Relaxed structures from a DFT study of BH2Cl adsorbed on Mo(110)

They can include metastable forms and reference structures, such as a clean host or a free molecule. Learned potentials proposed many of the starting structures, and made any amorphous part.

A slab (BClH2Mo64), relaxed in rev-vdW-DF2 with the first 32 atoms held:
68
Lattice="10.9074 0 0 -3.6358 10.2836 0 0 0 22.5" pbc="T T F"
Mo 0 0 6
Mo 2.727 0 6
Mo 5.454 0 6
Mo 8.181 0 6
Mo -0.909 2.571 6
Mo 1.818 2.571 6
Mo 4.545 2.571 6
Mo 7.272 2.571 6
Mo -1.818 5.142 6
Mo 0.909 5.142 6
Mo 3.636 5.142 6
Mo 6.363 5.142 6
Mo -2.727 7.713 6
Mo 0 7.713 6
Mo 2.727 7.713 6
Mo 5.454 7.713 6
Mo 0.909 1.285 8.226
Mo 3.636 1.285 8.226
Mo 6.363 1.285 8.226
Mo 9.089 1.285 8.226
Mo 0 3.856 8.226
Mo 2.727 3.856 8.226
Mo 5.454 3.856 8.226
Mo 8.181 3.856 8.226
Mo -0.909 6.427 8.226
Mo 1.818 6.427 8.226
Mo 4.545 6.427 8.226
Mo 7.272 6.427 8.226
Mo -1.818 8.998 8.226
Mo 0.909 8.998 8.226
Mo 3.636 8.998 8.226
Mo 6.363 8.998 8.226
Mo -0.004 7.692 10.446
Mo 0 0.002 10.453
Mo 5.447 0.007 10.469
Mo 8.171 0.008 10.473
Mo -0.908 2.57 10.46
Mo 1.82 2.572 10.456
Mo 4.561 2.564 10.474
Mo 7.282 2.579 10.458
Mo 0.911 5.141 10.46
Mo 3.635 5.142 10.457
Mo 6.361 5.141 10.468
Mo 9.088 5.139 10.473
Mo -2.724 7.716 10.47
Mo 2.721 7.716 10.47
Mo 5.453 7.715 10.455
Mo -0.901 10.273 10.472
Mo 0.896 1.288 12.608
Mo 3.552 1.345 12.645
Mo 9.123 1.285 12.59
Mo 0 3.861 12.595
Mo 2.714 3.882 12.61
Mo 5.451 3.871 12.589
Mo 8.186 3.862 12.595
Mo -0.903 6.432 12.598
Mo 1.826 6.414 12.607
Mo 4.548 6.43 12.606
Mo 7.273 6.428 12.599
Mo -1.838 8.996 12.583
Mo 0.949 8.981 12.643
Mo 3.689 8.96 12.591
Mo 6.36 8.997 12.608
Mo 6.379 1.282 12.685
B 4.805 0.317 14.268
H 3.796 1.048 14.572
H 1.003 9.373 14.578
Cl 6.291 0.999 15.203

A slab (BClH2Mo64), relaxed in rev-vdW-DF2 with the first 32 atoms held:
68
Lattice="10.9074 0 0 -3.6358 10.2836 0 0 0 22.5" pbc="T T F"
Mo 0 0 6
Mo 2.727 0 6
Mo 5.454 0 6
Mo 8.181 0 6
Mo -0.909 2.571 6
Mo 1.818 2.571 6
Mo 4.545 2.571 6
Mo 7.272 2.571 6
Mo -1.818 5.142 6
Mo 0.909 5.142 6
Mo 3.636 5.142 6
Mo 6.363 5.142 6
Mo -2.727 7.713 6
Mo 0 7.713 6
Mo 2.727 7.713 6
Mo 5.454 7.713 6
Mo 0.909 1.285 8.226
Mo 3.636 1.285 8.226
Mo 6.363 1.285 8.226
Mo 9.089 1.285 8.226
Mo 0 3.856 8.226
Mo 2.727 3.856 8.226
Mo 5.454 3.856 8.226
Mo 8.181 3.856 8.226
Mo -0.909 6.427 8.226
Mo 1.818 6.427 8.226
Mo 4.545 6.427 8.226
Mo 7.272 6.427 8.226
Mo -1.818 8.998 8.226
Mo 0.909 8.998 8.226
Mo 3.636 8.998 8.226
Mo 6.363 8.998 8.226
Mo 8.199 0.01 10.447
Mo -0.907 2.574 10.473
Mo 1.819 2.57 10.459
Mo 4.543 2.57 10.453
Mo 7.269 2.568 10.47
Mo -1.817 5.144 10.467
Mo 0.906 5.129 10.458
Mo 3.625 5.148 10.473
Mo 6.361 5.141 10.455
Mo -2.727 7.713 10.457
Mo 0.012 7.699 10.475
Mo 2.719 7.717 10.469
Mo 5.449 7.717 10.47
Mo -3.634 10.282 10.46
Mo -0.909 10.282 10.456
Mo 1.831 10.279 10.472
Mo 0.905 1.283 12.595
Mo 3.629 1.297 12.607
Mo 6.358 1.305 12.583
Mo 9.087 1.278 12.598
Mo -0.005 3.849 12.595
Mo 2.738 3.825 12.59
Mo 5.454 3.859 12.608
Mo 8.18 3.854 12.599
Mo -0.925 6.424 12.589
Mo 4.598 6.39 12.59
Mo 7.271 6.423 12.606
Mo -1.847 9.002 12.61
Mo 3.665 8.965 12.644
Mo 6.378 8.995 12.607
Mo 0.825 9.057 12.644
Mo 1.827 6.411 12.687
B 2.21 8.216 14.269
H 3.31 8.785 14.58
H 1.186 8.926 14.57
Cl 2.055 6.59 15.207
